Relaxed structures: Fm-3m ScSe(100) on Pnma La2TiO5(100)

3 cells of ScSe(100) on 1 of La2TiO5(100), with [011] along [010]; the film is strained by +1.6% and −1.7% in the plane and +0.2% along its normal. The learned potential PET-MAD placed the film on the substrate, for up to three pairs of terminations. DFT then relaxed up to 6 Å on each side of the interface, with the rest of the substrate held and the rest of the film rigid, and the same atoms of each slab alone.

The interface (16 La, 40 O, 15 Sc, 15 Se and 8 Ti atoms), relaxed in r2SCAN+rVV10:
94
Lattice="3.9194 0 0 0 11.378 0 0 0 48" pbc="T T F"
O 1.032 2.656 6.978
O 2.152 6.862 6.98
La 1.006 8.632 7.681
La 1.021 4.947 7.831
Ti 1.013 1.663 8.395
O 1.003 11.027 8.598
O 2.96 1.522 8.98
O 2.921 8.739 8.981
O 2.931 5.195 9.225
O 0.915 7.019 9.442
O 0.998 3.172 9.542
Ti 2.892 6.992 9.816
La 2.953 10.841 10.229
La 2.953 3.267 10.832
O 2.911 7.204 11.562
O 0.986 10.202 11.692
O 2.939 1.163 11.946
O 0.98 3.755 12.262
La 0.98 8.131 12.906
La 0.98 0.696 13.348
Ti 0.98 4.234 13.981
O 0.98 6.08 14.349
O 2.939 8.293 14.262
O 2.939 4.272 14.468
O 0.98 9.961 14.738
O 2.939 0.391 14.857
O 0.98 2.604 14.943
Ti 2.939 9.923 15.224
La 2.939 6.385 15.858
La 2.939 2.442 16.299
O 2.939 9.444 16.943
O 0.98 6.853 17.26
O 2.939 4.526 17.444
O 0.98 1.934 17.76
La 0.98 8.936 18.404
La 0.98 4.993 18.845
Ti 0.98 1.455 19.479
O 2.939 8.774 19.76
O 0.98 10.988 19.846
O 2.939 1.417 19.965
O 0.98 7.106 20.236
O 0.98 3.085 20.441
O 2.939 5.298 20.355
Ti 2.939 7.144 20.722
La 2.939 10.682 21.356
La 2.939 3.247 21.797
O 2.939 7.623 22.441
O 0.983 10.196 22.752
O 2.949 1.156 23
O 0.969 4.016 23.174
La 0.986 8.12 23.869
La 1 0.576 24.41
Ti 0.963 4.325 24.916
O 2.948 8.294 25.175
O 2.913 4.337 25.289
O 0.965 6.153 25.549
O 0.997 9.885 25.758
O 0.975 2.637 25.851
O 2.961 0.312 25.969
Ti 3.062 9.792 26.306
La 2.918 6.478 26.861
La 2.93 2.53 27.116
O 3.103 8.789 27.826
O 3.252 4.591 28.075
Se 1.251 2.73 29.847
Se 1.243 6.685 29.806
Sc 3.197 8.687 29.882
Se 1.243 10.516 29.867
Sc 3.213 4.707 30.03
Sc 3.216 0.872 30.338
Sc 1.251 6.664 32.636
Sc 1.258 2.879 32.651
Se 3.215 4.773 32.745
Se 3.209 8.553 32.689
Sc 1.249 10.44 32.676
Se 3.213 0.975 32.852
Sc 3.214 0.985 35.448
Se 1.255 2.881 35.448
Sc 3.214 4.778 35.448
Se 1.255 6.674 35.448
Sc 3.214 8.57 35.448
Se 1.255 10.466 35.448
Se 3.212 0.976 38.098
Se 3.212 4.769 38.098
Se 3.212 8.562 38.098
Sc 1.254 2.872 38.24
Sc 1.254 6.665 38.24
Sc 1.254 10.457 38.24
Sc 3.213 0.976 40.665
Sc 3.213 4.769 40.665
Sc 3.213 8.561 40.665
Se 1.253 2.872 41.021
Se 1.253 6.665 41.021
Se 1.253 10.457 41.021

The strained slab of Fm-3m ScSe(100) alone (15 Sc and 15 Se atoms), relaxed in r2SCAN+rVV10:
30
Lattice="3.9194 0 0 0 11.378 0 0 0 25.6" pbc="T T F"
Se 1.271 2.881 7.106
Se 1.271 6.674 7.106
Se 1.271 10.467 7.106
Sc 3.231 0.985 7.593
Sc 3.231 4.777 7.593
Sc 3.231 8.57 7.593
Sc 1.272 2.881 9.901
Sc 1.272 6.674 9.901
Sc 1.272 10.467 9.901
Se 3.232 0.985 10.165
Se 3.232 4.778 10.165
Se 3.232 8.571 10.165
Sc 3.233 0.99 12.804
Se 1.273 2.886 12.804
Sc 3.233 4.782 12.804
Se 1.273 6.679 12.804
Sc 3.233 8.575 12.804
Se 1.273 10.471 12.804
Se 3.23 0.981 15.454
Se 3.23 4.774 15.454
Se 3.23 8.566 15.454
Sc 1.273 2.877 15.596
Sc 1.273 6.669 15.596
Sc 1.273 10.462 15.596
Sc 3.231 0.981 18.021
Sc 3.231 4.773 18.021
Sc 3.231 8.566 18.021
Se 1.272 2.877 18.377
Se 1.272 6.67 18.377
Se 1.272 10.462 18.377
